Relaxed structures from a DFT study of C on Al's site at the inversion domain boundary of the type IDB* on (10-10) in AlN (P63mc)

They can include metastable forms and reference structures, such as a clean host or a free molecule. Learned potentials proposed many of the starting structures, and made any amorphous part.

A guest at one site (Al167CN168, charge +1), relaxed in r2SCAN:
336
Lattice="9.3213 0 0 0 9.9579 0 0 0 37.7299" pbc="T T T"
N 3.109 3.03 0.894
N 6.214 3.03 0.922
N 9.318 3.03 0.894
Al 0 4.93 0.881
Al 3.107 4.93 0.881
Al 6.214 4.931 0.894
N 3.108 8.008 0.887
N 6.214 8.007 0.896
N 9.32 8.008 0.887
Al 3.109 9.908 0.871
Al 6.214 9.911 0.878
Al 9.319 9.908 0.871
N 1.553 0.538 1.776
N 4.659 0.542 1.786
N 7.769 0.542 1.786
Al 1.553 2.437 1.765
Al 4.651 2.441 1.798
Al 7.777 2.441 1.798
N 1.553 5.519 1.791
N 4.655 5.513 1.802
N 7.773 5.513 1.802
Al 1.553 7.416 1.768
Al 4.658 7.414 1.777
Al 7.77 7.414 1.777
Al 1.553 9.894 3.55
N 1.553 3.037 3.567
N 4.632 3.027 3.638
N 7.795 3.027 3.638
Al 1.553 4.935 3.574
Al 4.653 4.932 3.593
Al 7.775 4.932 3.593
N 1.553 7.996 3.577
N 4.653 8.002 3.585
N 7.775 8.002 3.585
Al 4.661 9.905 3.562
Al 7.767 9.905 3.562
N 0.006 0.544 4.45
N 3.101 0.544 4.45
N 6.214 0.534 4.466
Al 0.056 2.422 4.478
Al 3.05 2.422 4.478
Al 6.214 2.428 4.475
N 0.009 5.499 4.513
N 3.097 5.499 4.513
N 6.214 5.519 4.476
Al 0.006 7.415 4.474
Al 3.101 7.415 4.474
Al 6.214 7.414 4.457
Al 3.119 0.012 6.235
Al 9.309 0.012 6.235
N 6.214 3.04 6.27
Al 0.061 4.903 6.311
Al 3.045 4.903 6.311
Al 6.214 4.934 6.265
N 6.214 8.012 6.26
N 0.02 8.082 6.269
N 3.086 8.082 6.269
Al 6.214 9.906 6.256
N 0.262 2.94 6.407
N 2.844 2.94 6.407
N 1.553 0.825 7.044
N 4.662 0.552 7.113
N 7.766 0.552 7.113
C 1.553 2.372 7.115
Al 4.626 2.453 7.137
Al 7.801 2.453 7.137
N 4.635 5.489 7.119
N 7.793 5.489 7.119
N 1.553 5.571 7.146
Al 4.645 7.44 7.112
Al 7.782 7.44 7.112
Al 1.553 7.451 7.121
N 1.553 2.602 8.674
Al 4.667 0.644 8.996
Al 7.76 0.644 8.996
Al 1.553 0.681 8.951
N 4.668 2.566 8.983
N 7.759 2.566 8.983
Al 4.658 5.629 9.002
Al 7.769 5.629 9.002
Al 1.553 5.66 9.009
N 4.656 7.545 8.983
N 7.771 7.545 8.983
N 1.553 7.579 8.989
N 0.017 0.084 9.822
N 3.09 0.084 9.822
Al 0 3.169 9.767
Al 3.106 3.169 9.767
N 0.009 5.044 9.848
N 3.097 5.044 9.848
N 6.214 0.056 9.852
Al 6.214 3.159 9.853
N 6.214 5.045 9.855
Al 0 8.144 9.852
Al 3.106 8.144 9.852
Al 6.214 8.123 9.852
Al 0.008 0.668 11.639
Al 3.098 0.668 11.639
N 0.026 2.567 11.568
N 3.08 2.567 11.568
N 6.214 2.56 11.633
N -0.001 7.545 11.636
N 3.107 7.545 11.636
N 6.214 7.541 11.644
Al 6.214 0.664 11.655
Al 0.001 5.646 11.656
Al 3.106 5.646 11.656
Al 6.214 5.644 11.661
N 1.553 0.073 12.526
N 4.652 0.077 12.522
N 7.776 0.077 12.522
Al 4.648 3.147 12.517
Al 7.779 3.147 12.517
Al 1.553 3.157 12.52
N 4.656 5.047 12.531
N 7.772 5.047 12.53
N 1.553 5.054 12.534
Al 1.553 8.129 12.545
Al 4.659 8.13 12.545
Al 7.769 8.13 12.545
Al 1.553 0.66 14.335
Al 4.656 0.66 14.333
Al 7.771 0.66 14.333
N 1.553 2.561 14.306
N 4.652 2.559 14.306
N 7.776 2.559 14.306
Al 1.553 5.64 14.342
Al 4.659 5.637 14.339
Al 7.769 5.637 14.339
N 1.553 7.539 14.328
N 4.659 7.538 14.327
N 7.768 7.538 14.327
N 0.001 0.069 15.222
N 3.106 0.069 15.222
N 6.214 0.071 15.216
Al 0.002 3.147 15.227
Al 3.104 3.147 15.227
Al 6.214 3.145 15.218
N 0 5.047 15.225
N 3.106 5.047 15.225
N 6.214 5.045 15.221
Al 0 8.126 15.237
Al 3.106 8.126 15.237
Al 6.214 8.126 15.235
Al 0 0.655 17.029
Al 3.106 0.655 17.029
Al 6.214 0.655 17.025
N 0.001 2.556 17.013
N 3.106 2.556 17.013
N 6.214 2.556 17.007
Al 0 5.634 17.031
Al 3.107 5.634 17.031
Al 6.214 5.633 17.028
N 0 7.534 17.021
N 3.107 7.534 17.021
N 6.214 7.534 17.019
N 1.553 0.065 17.919
N 4.661 0.065 17.917
N 7.767 0.065 17.917
Al 1.553 3.143 17.925
Al 4.661 3.143 17.922
Al 7.767 3.143 17.922
N 1.553 5.044 17.92
N 4.661 5.043 17.919
N 7.767 5.043 17.919
Al 1.553 8.122 17.929
Al 4.661 8.122 17.928
Al 7.767 8.122 17.928
Al 1.553 0.652 19.723
Al 4.661 0.652 19.722
Al 7.767 0.652 19.722
N 1.553 2.553 19.713
N 4.661 2.553 19.711
N 7.767 2.553 19.711
Al 1.553 5.631 19.724
Al 4.661 5.63 19.723
Al 7.767 5.63 19.723
N 1.553 7.531 19.717
N 4.661 7.531 19.716
N 7.767 7.531 19.716
N -0.001 0.063 20.615
N 3.107 0.063 20.615
N 6.214 0.063 20.615
Al -0.001 3.141 20.618
Al 3.107 3.141 20.618
Al 6.214 3.141 20.618
N -0.001 5.041 20.616
N 3.107 5.041 20.616
N 6.214 5.041 20.616
Al -0.001 8.12 20.621
Al 3.107 8.12 20.621
Al 6.214 8.12 20.621
Al 0 0.649 22.418
Al 3.107 0.649 22.418
Al 6.214 0.649 22.418
N 0 2.551 22.41
N 3.107 2.551 22.41
N 6.214 2.551 22.41
Al 0 5.628 22.418
Al 3.107 5.628 22.418
Al 6.214 5.628 22.418
N 0 7.53 22.412
N 3.107 7.53 22.412
N 6.214 7.53 22.412
N 1.553 0.061 23.312
N 4.661 0.061 23.312
N 7.768 0.061 23.312
Al 1.553 3.142 23.308
Al 4.661 3.142 23.309
Al 7.767 3.142 23.309
N 1.553 5.04 23.312
N 4.661 5.04 23.312
N 7.768 5.04 23.312
Al 1.553 8.121 23.309
Al 4.661 8.121 23.309
Al 7.768 8.121 23.309
Al 1.553 0.652 25.117
Al 4.661 0.652 25.117
Al 7.768 0.652 25.117
N 1.553 2.543 25.105
N 4.661 2.543 25.105
N 7.768 2.543 25.105
Al 1.553 5.631 25.117
Al 4.661 5.631 25.117
Al 7.768 5.631 25.117
N 1.553 7.522 25.105
N 4.661 7.522 25.106
N 7.768 7.522 25.106
N 0 0.07 25.984
N 3.107 0.07 25.984
N 6.214 0.07 25.984
Al 0 3.128 25.978
Al 3.107 3.128 25.978
Al 6.214 3.128 25.978
N 0 5.049 25.984
N 3.107 5.049 25.984
N 6.214 5.049 25.984
Al 0 8.107 25.978
Al 3.107 8.107 25.978
Al 6.214 8.107 25.978
N 0 3.029 27.861
N 3.107 3.029 27.861
N 6.214 3.029 27.861
Al 0 4.95 27.866
Al 3.107 4.95 27.866
Al 6.214 4.95 27.865
N 0 8.008 27.861
N 3.107 8.008 27.861
N 6.214 8.008 27.861
Al 0 9.93 27.865
Al 3.107 9.93 27.865
Al 6.214 9.93 27.865
N 1.553 0.556 28.739
N 4.661 0.556 28.739
N 7.768 0.556 28.739
Al 1.553 2.447 28.726
Al 4.661 2.447 28.726
Al 7.768 2.447 28.726
N 1.553 5.535 28.74
N 4.661 5.535 28.74
N 7.768 5.535 28.74
Al 1.553 7.426 28.726
Al 4.661 7.426 28.725
Al 7.768 7.426 28.725
N 1.553 3.038 30.534
N 4.661 3.038 30.533
N 7.768 3.038 30.533
Al 1.553 4.936 30.535
Al 4.661 4.936 30.534
Al 7.768 4.936 30.534
N 1.553 8.016 30.533
N 4.661 8.017 30.532
N 7.768 8.017 30.532
Al 1.553 9.915 30.534
Al 4.661 9.915 30.533
Al 7.768 9.915 30.533
N 0 0.548 31.433
N 3.107 0.548 31.433
N 6.214 0.548 31.432
Al -0.001 2.45 31.426
Al 3.107 2.45 31.426
Al 6.214 2.45 31.426
N 0 5.527 31.434
N 3.107 5.527 31.434
N 6.214 5.527 31.434
Al 0 7.429 31.425
Al 3.107 7.429 31.425
Al 6.214 7.429 31.424
N 3.108 3.036 33.232
N 6.214 3.036 33.231
N 9.32 3.036 33.232
Al -0.001 4.936 33.224
Al 3.108 4.936 33.224
Al 6.214 4.936 33.224
N -0.001 8.015 33.229
N 3.108 8.015 33.229
N 6.214 8.015 33.228
Al -0.001 9.916 33.222
Al 3.107 9.915 33.222
Al 6.214 9.915 33.222
N 1.553 0.546 34.128
N 4.661 0.546 34.129
N 7.767 0.546 34.129
Al 1.553 2.447 34.121
Al 4.662 2.447 34.123
Al 7.766 2.447 34.123
N 1.553 5.524 34.13
N 4.661 5.524 34.133
N 7.767 5.524 34.132
Al 1.553 7.425 34.119
Al 4.661 7.425 34.12
Al 7.767 7.425 34.12
N 1.553 3.033 35.928
N 4.664 3.034 35.932
N 7.764 3.034 35.932
Al 1.553 4.934 35.917
Al 4.662 4.934 35.92
Al 7.766 4.934 35.92
N 1.553 8.012 35.924
N 4.662 8.012 35.925
N 7.766 8.012 35.925
Al 1.553 9.913 35.913
Al 4.662 9.913 35.914
Al 7.766 9.913 35.914
N -0.001 0.543 36.82
N 3.108 0.543 36.82
N 6.214 0.544 36.827
Al 3.109 2.443 36.814
Al 6.214 2.445 36.829
Al 9.319 2.443 36.814
N 0 5.521 36.827
N 3.107 5.521 36.827
N 6.214 5.519 36.836
Al -0.001 7.421 36.81
Al 3.107 7.421 36.81
Al 6.214 7.421 36.816

A guest at one site (Al167CN168, charge +1), relaxed in r2SCAN:
336
Lattice="9.3213 0 0 0 9.9579 0 0 0 37.7299" pbc="T T T"
N 0 3.047 0.888
N 3.1 3.042 0.896
N 6.22 3.042 0.896
Al 0 4.947 0.873
Al 3.105 4.945 0.876
Al 6.216 4.945 0.876
N 0 8.024 0.891
N 3.103 8.029 0.891
N 6.218 8.029 0.891
Al 0 9.921 0.894
Al 3.097 9.928 0.896
Al 6.224 9.928 0.896
N 1.53 0.557 1.84
N 4.66 0.558 1.786
N 7.79 0.557 1.84
Al 1.544 2.459 1.783
Al 4.66 2.456 1.771
Al 7.776 2.459 1.783
N 1.551 5.534 1.786
N 4.66 5.536 1.777
N 7.77 5.534 1.786
Al 1.553 7.433 1.772
Al 4.66 7.435 1.767
Al 7.768 7.433 1.772
N 1.529 3.036 3.593
N 7.791 3.036 3.593
N 4.66 3.051 3.575
Al 4.66 4.949 3.56
Al 1.542 4.958 3.572
Al 7.779 4.958 3.572
N 1.559 8.033 3.58
N 4.66 8.025 3.574
N 7.762 8.033 3.58
Al 1.561 9.914 3.626
Al 4.66 9.926 3.563
Al 7.759 9.914 3.626
N 3.112 0.572 4.462
N 6.208 0.572 4.462
Al 0 2.447 4.509
Al 3.106 2.466 4.451
Al 6.215 2.466 4.451
N 3.105 5.53 4.46
N 6.216 5.53 4.46
N 0 5.601 4.476
Al 3.111 7.423 4.454
Al 6.21 7.423 4.454
Al 0 7.501 4.454
N 0 0.47 4.751
N 0 3.117 6.249
N 3.11 8.052 6.246
N 6.211 8.052 6.246
C 0 9.907 6.241
Al 3.077 9.92 6.221
Al 6.243 9.92 6.221
N 3.082 3.043 6.259
N 6.239 3.043 6.259
Al 0 4.988 6.251
Al 3.091 4.955 6.257
Al 6.23 4.955 6.257
N 0 8.346 6.253
N 1.291 0.465 6.967
N 8.03 0.465 6.967
N 4.66 0.554 7.094
Al 1.504 2.451 7.077
Al 4.66 2.481 7.111
Al 7.816 2.45 7.077
N 4.66 5.522 7.103
N 1.536 5.616 7.086
N 7.784 5.616 7.086
Al 4.66 7.447 7.115
Al 1.55 7.543 7.123
Al 7.771 7.543 7.123
N 1.553 2.497 8.936
N 7.768 2.497 8.936
Al 1.5 0.588 8.959
Al 4.66 0.645 8.981
Al 7.82 0.588 8.958
N 4.66 2.56 8.977
Al 1.547 5.649 8.977
Al 4.66 5.607 8.988
Al 7.774 5.649 8.977
N 4.66 7.529 8.985
N 1.547 7.567 8.991
N 7.774 7.567 8.991
N 3.089 0.049 9.803
N 6.231 0.049 9.803
Al 0 3.118 9.822
Al 3.096 3.127 9.83
Al 6.225 3.127 9.83
N 0 5.016 9.825
N 3.091 5.022 9.83
N 6.23 5.022 9.83
N 0 0.034 9.872
Al 0 8.114 9.882
Al 3.112 8.118 9.854
Al 6.209 8.118 9.854
Al 3.098 0.646 11.634
Al 6.223 0.646 11.634
N 0 2.545 11.62
N 3.101 2.54 11.621
N 6.22 2.54 11.621
Al 3.103 5.619 11.646
Al 6.217 5.619 11.646
N 3.106 7.52 11.637
N 6.215 7.52 11.637
Al 0 0.649 11.665
Al 0 5.61 11.65
N 0 7.508 11.651
N 1.555 0.049 12.531
N 7.766 0.049 12.531
N 4.66 0.053 12.507
Al 1.553 3.128 12.538
Al 4.66 3.126 12.529
Al 7.767 3.128 12.538
N 1.554 5.027 12.531
N 4.66 5.028 12.522
N 7.767 5.027 12.531
Al 1.554 8.104 12.55
Al 4.66 8.107 12.542
Al 7.766 8.104 12.55
Al 1.555 0.639 14.339
Al 4.66 0.639 14.327
Al 7.766 0.639 14.339
N 1.552 2.539 14.323
N 4.66 2.539 14.317
N 7.768 2.539 14.323
Al 1.553 5.617 14.34
Al 4.66 5.617 14.334
Al 7.767 5.617 14.34
N 1.554 7.517 14.333
N 4.66 7.519 14.326
N 7.767 7.517 14.333
N 0 0.05 15.225
N 3.11 0.05 15.222
N 6.211 0.05 15.222
Al 0 3.128 15.234
Al 3.108 3.127 15.231
Al 6.213 3.127 15.231
N 0 5.028 15.227
N 3.108 5.028 15.224
N 6.213 5.028 15.224
Al 0 8.107 15.239
Al 3.108 8.107 15.237
Al 6.213 8.107 15.237
Al 0 0.639 17.031
Al 3.108 0.639 17.029
Al 6.212 0.639 17.029
N 0 2.539 17.021
N 3.107 2.54 17.019
N 6.213 2.54 17.019
Al 0 5.618 17.032
Al 3.107 5.618 17.03
Al 6.213 5.618 17.03
N 0 7.518 17.025
N 3.107 7.518 17.023
N 6.213 7.518 17.023
N 1.554 0.051 17.921
N 4.66 0.051 17.922
N 7.766 0.051 17.921
Al 1.554 3.129 17.927
Al 4.66 3.129 17.927
Al 7.767 3.129 17.927
N 1.554 5.029 17.922
N 4.66 5.029 17.922
N 7.767 5.029 17.922
Al 1.554 8.108 17.93
Al 4.66 8.108 17.93
Al 7.767 8.108 17.93
Al 1.554 0.641 19.724
Al 4.66 0.641 19.724
Al 7.767 0.641 19.724
N 1.553 2.541 19.717
N 4.66 2.541 19.717
N 7.767 2.541 19.717
Al 1.553 5.619 19.725
Al 4.66 5.619 19.725
Al 7.767 5.619 19.725
N 1.553 7.52 19.719
N 4.66 7.52 19.719
N 7.767 7.52 19.719
N 0 0.053 20.618
N 3.107 0.053 20.618
N 6.214 0.053 20.618
Al 0 3.131 20.621
Al 3.107 3.131 20.621
Al 6.214 3.131 20.621
N 0 5.032 20.618
N 3.107 5.032 20.619
N 6.214 5.032 20.619
Al 0 8.11 20.622
Al 3.107 8.11 20.622
Al 6.214 8.11 20.622
Al 0 0.642 22.419
Al 3.107 0.642 22.42
Al 6.214 0.642 22.42
N 0 2.544 22.414
N 3.107 2.544 22.414
N 6.214 2.544 22.414
Al 0 5.621 22.419
Al 3.107 5.621 22.42
Al 6.214 5.621 22.42
N 0 7.523 22.415
N 3.107 7.523 22.415
N 6.214 7.523 22.415
N 1.553 0.056 23.315
N 4.66 0.056 23.315
N 7.767 0.056 23.315
Al 1.553 3.137 23.311
Al 4.66 3.137 23.311
Al 7.767 3.137 23.311
N 1.553 5.035 23.315
N 4.66 5.035 23.315
N 7.767 5.035 23.315
Al 1.553 8.116 23.311
Al 4.66 8.116 23.311
Al 7.767 8.116 23.311
Al 1.553 0.65 25.118
Al 4.66 0.65 25.118
Al 7.767 0.65 25.118
N 1.553 2.541 25.108
N 4.66 2.541 25.108
N 7.767 2.541 25.108
Al 1.553 5.629 25.118
Al 4.66 5.629 25.118
Al 7.767 5.629 25.118
N 1.553 7.52 25.109
N 4.66 7.52 25.109
N 7.767 7.52 25.109
N 0 0.069 25.986
N 3.107 0.069 25.986
N 6.214 0.069 25.986
Al 0 3.127 25.979
Al 3.107 3.127 25.979
Al 6.214 3.127 25.979
N 0 5.048 25.986
N 3.107 5.048 25.985
N 6.214 5.048 25.985
Al 0 8.106 25.98
Al 3.107 8.106 25.98
Al 6.214 8.106 25.98
N 0 3.032 27.864
N 3.107 3.032 27.864
N 6.214 3.032 27.864
Al 0 4.953 27.866
Al 3.107 4.953 27.866
Al 6.214 4.953 27.866
N 0 8.011 27.864
N 3.107 8.011 27.864
N 6.214 8.011 27.864
Al 0 9.932 27.867
Al 3.107 9.932 27.867
Al 6.214 9.932 27.867
N 1.553 0.559 28.742
N 4.66 0.559 28.742
N 7.767 0.559 28.742
Al 1.553 2.45 28.727
Al 4.66 2.45 28.727
Al 7.767 2.45 28.727
N 1.553 5.538 28.74
N 4.66 5.538 28.74
N 7.767 5.538 28.74
Al 1.553 7.429 28.727
Al 4.66 7.429 28.727
Al 7.767 7.429 28.727
N 1.554 3.043 30.535
N 4.66 3.043 30.535
N 7.767 3.043 30.535
Al 1.553 4.941 30.534
Al 4.66 4.941 30.534
Al 7.767 4.941 30.534
N 1.553 8.022 30.535
N 4.66 8.022 30.535
N 7.767 8.022 30.535
Al 1.554 9.92 30.536
Al 4.66 9.92 30.536
Al 7.767 9.92 30.536
N 0 0.555 31.436
N 3.107 0.555 31.438
N 6.213 0.555 31.438
Al 0 2.456 31.426
Al 3.107 2.456 31.427
Al 6.213 2.456 31.427
N 0 5.534 31.433
N 3.107 5.534 31.434
N 6.214 5.534 31.434
Al 0 7.436 31.425
Al 3.107 7.436 31.426
Al 6.214 7.436 31.426
N 0 3.045 33.23
N 3.107 3.045 33.232
N 6.213 3.045 33.232
Al 0 4.945 33.222
Al 3.107 4.946 33.223
Al 6.213 4.946 33.223
N 0 8.024 33.23
N 3.107 8.025 33.231
N 6.213 8.025 33.231
Al 0 9.924 33.225
Al 3.107 9.925 33.228
Al 6.213 9.925 33.228
N 1.552 0.556 34.135
N 4.66 0.556 34.14
N 7.768 0.556 34.135
Al 1.553 2.457 34.12
Al 4.66 2.457 34.123
Al 7.767 2.457 34.12
N 1.553 5.535 34.128
N 4.66 5.535 34.131
N 7.767 5.535 34.128
Al 1.553 7.436 34.119
Al 4.66 7.437 34.122
Al 7.767 7.436 34.119
N 1.553 3.046 35.926
N 4.66 3.044 35.931
N 7.768 3.046 35.926
Al 1.553 4.946 35.913
Al 4.66 4.946 35.916
Al 7.768 4.946 35.913
N 1.553 8.025 35.925
N 4.66 8.027 35.929
N 7.768 8.025 35.925
Al 1.551 9.925 35.921
Al 4.66 9.927 35.929
Al 7.769 9.925 35.921
N 0 0.555 36.839
N 3.1 0.557 36.84
N 6.221 0.557 36.84
Al 0 2.457 36.813
Al 3.104 2.457 36.816
Al 6.217 2.457 36.816
N 0 5.536 36.821
N 3.105 5.536 36.824
N 6.215 5.536 36.824
Al 0 7.436 36.811
Al 3.105 7.437 36.813
Al 6.215 7.437 36.813

A guest at one site (Al167CN168, charge +1), relaxed in r2SCAN:
336
Lattice="9.3213 0 0 0 9.9579 0 0 0 37.7299" pbc="T T T"
N -0.001 3.044 0.875
N 3.078 3.032 0.946
N 6.241 3.032 0.946
Al -0.001 4.942 0.873
Al 3.1 4.936 0.891
Al 6.219 4.936 0.891
N -0.001 8.004 0.881
N 3.1 8.01 0.89
N 6.219 8.01 0.89
Al -0.001 9.9 0.861
Al 3.105 9.91 0.874
Al 6.214 9.91 0.874
N 1.544 0.55 1.769
N 4.66 0.539 1.777
N 7.776 0.55 1.769
Al 1.496 2.429 1.791
Al 4.66 2.434 1.788
Al 7.824 2.428 1.791
N 1.545 5.512 1.806
N 4.66 5.522 1.779
N 7.775 5.512 1.806
Al 1.548 7.43 1.781
Al 4.66 7.42 1.767
Al 7.772 7.43 1.781
Al 1.554 0.03 3.559
Al 7.765 0.03 3.559
N 4.66 3.03 3.584
Al 1.503 4.921 3.589
Al 4.66 4.937 3.562
Al 7.817 4.921 3.589
N 4.66 8.005 3.569
N 1.535 8.079 3.574
N 7.785 8.079 3.574
Al 4.66 9.908 3.56
N 1.298 2.944 3.707
N 8.022 2.944 3.707
N -0.001 0.854 4.449
C -0.001 2.419 4.449
N 3.083 5.504 4.441
N 6.237 5.504 4.441
Al 3.093 7.424 4.443
Al 6.227 7.424 4.443
Al -0.001 7.454 4.447
N 3.109 0.554 4.456
N 6.211 0.554 4.456
Al 3.078 2.431 4.482
Al 6.242 2.431 4.482
N -0.001 5.58 4.453
N -0.001 2.95 5.932
Al -0.001 0.021 6.249
N 3.112 3.053 6.237
N 6.207 3.053 6.237
Al -0.001 4.919 6.192
N 3.103 8.012 6.235
N 6.217 8.012 6.235
N -0.001 8.085 6.215
Al 3.105 4.939 6.255
Al 6.215 4.939 6.255
Al 3.112 9.899 6.253
Al 6.208 9.899 6.253
Al 1.556 2.443 7.039
Al 7.763 2.443 7.039
N 1.559 0.547 7.092
N 4.66 0.536 7.104
N 7.76 0.547 7.092
Al 4.66 2.457 7.11
N 1.526 5.496 7.092
N 4.66 5.521 7.104
N 7.793 5.496 7.092
Al 1.54 7.443 7.098
Al 4.66 7.438 7.109
Al 7.78 7.443 7.098
N 1.534 2.584 8.918
N 7.786 2.584 8.918
Al 4.66 0.642 8.994
Al 1.549 0.656 8.981
Al 7.77 0.656 8.981
N 4.66 2.563 8.972
Al 1.546 5.619 8.988
Al 4.66 5.626 8.996
Al 7.774 5.619 8.988
N 1.55 7.538 8.964
N 4.66 7.547 8.977
N 7.77 7.538 8.964
N -0.001 0.063 9.838
N 3.098 0.063 9.842
N 6.221 0.063 9.842
Al -0.001 3.154 9.837
Al 3.099 3.15 9.829
Al 6.221 3.15 9.829
N 3.102 5.038 9.842
N 6.217 5.038 9.842
Al -0.001 8.126 9.844
Al 3.102 8.127 9.845
Al 6.218 8.127 9.845
N -0.001 5.039 9.853
N -0.001 2.554 11.624
N 3.099 2.556 11.621
N 6.22 2.556 11.621
N -0.001 7.537 11.635
N 3.104 7.535 11.635
N 6.215 7.535 11.635
Al -0.001 0.656 11.652
Al 3.103 0.658 11.652
Al 6.216 0.658 11.652
Al -0.001 5.639 11.658
Al 3.104 5.636 11.653
Al 6.215 5.636 11.653
N 1.552 0.065 12.535
N 4.66 0.066 12.53
N 7.768 0.065 12.535
Al 1.551 3.143 12.539
Al 4.66 3.141 12.531
Al 7.768 3.143 12.539
N 1.552 5.044 12.537
N 4.66 5.043 12.531
N 7.767 5.044 12.537
Al 1.552 8.122 12.545
Al 4.66 8.121 12.541
Al 7.767 8.122 12.545
Al 1.552 0.653 14.341
Al 4.66 0.653 14.339
Al 7.767 0.653 14.341
N 1.552 2.553 14.326
N 4.66 2.553 14.321
N 7.767 2.553 14.326
Al 1.553 5.632 14.343
Al 4.66 5.631 14.339
Al 7.767 5.632 14.343
N 1.552 7.532 14.331
N 4.66 7.532 14.328
N 7.767 7.532 14.331
N -0.001 0.063 15.23
N 3.107 0.063 15.229
N 6.213 0.063 15.229
Al -0.001 3.141 15.236
Al 3.107 3.141 15.234
Al 6.213 3.141 15.234
N -0.001 5.041 15.231
N 3.107 5.041 15.229
N 6.213 5.041 15.229
Al -0.001 8.12 15.239
Al 3.107 8.12 15.237
Al 6.213 8.12 15.237
Al 3.106 0.651 17.033
Al 6.213 0.651 17.033
Al 9.32 0.651 17.034
N 3.107 2.551 17.023
N 6.213 2.551 17.023
N 9.32 2.551 17.025
Al 3.107 5.629 17.033
Al 6.213 5.629 17.033
Al 9.32 5.629 17.034
N 3.106 7.53 17.026
N 6.213 7.53 17.026
N 9.32 7.53 17.027
N 1.553 0.061 17.926
N 4.66 0.061 17.926
N 7.766 0.061 17.926
Al 1.553 3.14 17.93
Al 4.66 3.14 17.93
Al 7.766 3.14 17.93
N 1.553 5.04 17.926
N 4.66 5.04 17.926
N 7.766 5.04 17.926
Al 1.553 8.119 17.931
Al 4.66 8.119 17.931
Al 7.767 8.119 17.931
Al 1.553 0.65 19.727
Al 4.66 0.65 19.727
Al 7.767 0.65 19.727
N 1.553 2.55 19.721
N 4.66 2.55 19.721
N 7.767 2.55 19.721
Al 1.553 5.629 19.727
Al 4.66 5.629 19.727
Al 7.767 5.629 19.727
N 1.553 7.529 19.722
N 4.66 7.529 19.722
N 7.767 7.529 19.722
N 3.106 0.061 20.622
N 6.213 0.061 20.622
N 9.32 0.061 20.622
Al 3.106 3.14 20.623
Al 6.213 3.14 20.623
Al 9.32 3.14 20.623
N 3.106 5.04 20.622
N 6.213 5.04 20.622
N 9.32 5.04 20.622
Al 3.106 8.119 20.624
Al 6.213 8.119 20.624
Al 9.32 8.119 20.624
Al 3.106 0.649 22.421
Al 6.213 0.649 22.421
Al 9.32 0.649 22.421
N 3.106 2.551 22.418
N 6.213 2.551 22.418
N 9.32 2.551 22.418
Al 3.106 5.628 22.422
Al 6.213 5.628 22.422
Al 9.32 5.628 22.421
N 3.106 7.53 22.418
N 6.213 7.53 22.418
N 9.32 7.53 22.418
N 1.553 0.062 23.319
N 4.66 0.062 23.319
N 7.767 0.062 23.319
Al 1.553 3.143 23.312
Al 4.66 3.143 23.312
Al 7.767 3.143 23.312
N 1.553 5.041 23.319
N 4.66 5.041 23.319
N 7.767 5.041 23.319
Al 1.553 8.122 23.312
Al 4.66 8.122 23.312
Al 7.767 8.122 23.312
Al 1.553 0.654 25.12
Al 4.66 0.654 25.12
Al 7.767 0.654 25.12
N 1.552 2.545 25.112
N 4.66 2.545 25.112
N 7.767 2.545 25.112
Al 1.553 5.633 25.12
Al 4.66 5.633 25.12
Al 7.767 5.633 25.12
N 1.553 7.524 25.112
N 4.66 7.524 25.112
N 7.767 7.524 25.112
N 3.106 0.073 25.989
N 6.213 0.073 25.989
N 9.32 0.073 25.989
Al 3.106 3.13 25.981
Al 6.213 3.13 25.981
Al 9.32 3.13 25.981
N 3.106 5.052 25.99
N 6.213 5.052 25.99
N 9.32 5.051 25.99
Al 3.106 8.109 25.98
Al 6.213 8.109 25.98
Al 9.32 8.109 25.981
N -0.001 3.033 27.868
N 3.106 3.033 27.867
N 6.213 3.033 27.867
Al -0.001 4.954 27.869
Al 3.106 4.954 27.868
Al 6.213 4.954 27.868
N -0.001 8.012 27.867
N 3.106 8.012 27.866
N 6.213 8.012 27.866
Al -0.001 9.933 27.868
Al 3.106 9.933 27.867
Al 6.213 9.933 27.867
N 1.553 0.559 28.744
N 4.66 0.559 28.744
N 7.767 0.559 28.744
Al 1.553 2.45 28.729
Al 4.66 2.45 28.729
Al 7.766 2.45 28.729
N 1.553 5.538 28.745
N 4.66 5.538 28.745
N 7.767 5.538 28.745
Al 1.553 7.429 28.727
Al 4.66 7.429 28.727
Al 7.767 7.429 28.727
N 1.554 3.041 30.54
N 4.66 3.041 30.539
N 7.766 3.041 30.54
Al 1.553 4.939 30.536
Al 4.66 4.939 30.536
Al 7.766 4.939 30.536
N 1.553 8.02 30.537
N 4.66 8.02 30.536
N 7.766 8.02 30.537
Al 1.553 9.918 30.535
Al 4.66 9.918 30.535
Al 7.766 9.918 30.535
N -0.001 0.551 31.436
N 3.107 0.551 31.438
N 6.213 0.551 31.438
Al -0.001 2.453 31.428
Al 3.108 2.453 31.43
Al 6.212 2.453 31.43
N -0.001 5.53 31.437
N 3.107 5.529 31.439
N 6.213 5.529 31.439
Al -0.001 7.431 31.425
Al 3.107 7.431 31.426
Al 6.213 7.431 31.426
N -0.001 3.038 33.236
N 3.11 3.039 33.24
N 6.21 3.039 33.24
Al -0.001 4.939 33.224
Al 3.108 4.939 33.226
Al 6.212 4.939 33.226
N -0.001 8.018 33.231
N 3.108 8.018 33.233
N 6.212 8.018 33.233
Al -0.001 9.918 33.222
Al 3.108 9.918 33.224
Al 6.212 9.918 33.224
N 1.553 0.549 34.13
N 4.66 0.55 34.136
N 7.766 0.549 34.13
Al 1.555 2.449 34.122
Al 4.66 2.45 34.136
Al 7.765 2.449 34.122
N 1.553 5.527 34.132
N 4.66 5.525 34.141
N 7.767 5.527 34.132
Al 1.553 7.428 34.117
Al 4.66 7.427 34.123
Al 7.766 7.428 34.117
N 1.555 3.036 35.932
N 7.764 3.036 35.932
Al 1.553 4.936 35.915
Al 4.66 4.936 35.927
Al 7.766 4.936 35.915
N 1.554 8.014 35.924
N 4.66 8.014 35.931
N 7.765 8.014 35.924
Al 1.555 9.914 35.911
Al 4.66 9.917 35.919
Al 7.765 9.914 35.911
N 4.66 3.035 35.959
N -0.001 0.544 36.817
N 3.104 0.548 36.827
N 6.215 0.548 36.827
Al -0.001 2.444 36.803
Al 3.097 2.446 36.837
Al 6.223 2.446 36.837
N -0.001 5.525 36.823
N 3.102 5.519 36.835
N 6.218 5.519 36.835
Al -0.001 7.423 36.804
Al 3.104 7.421 36.813
Al 6.216 7.421 36.813
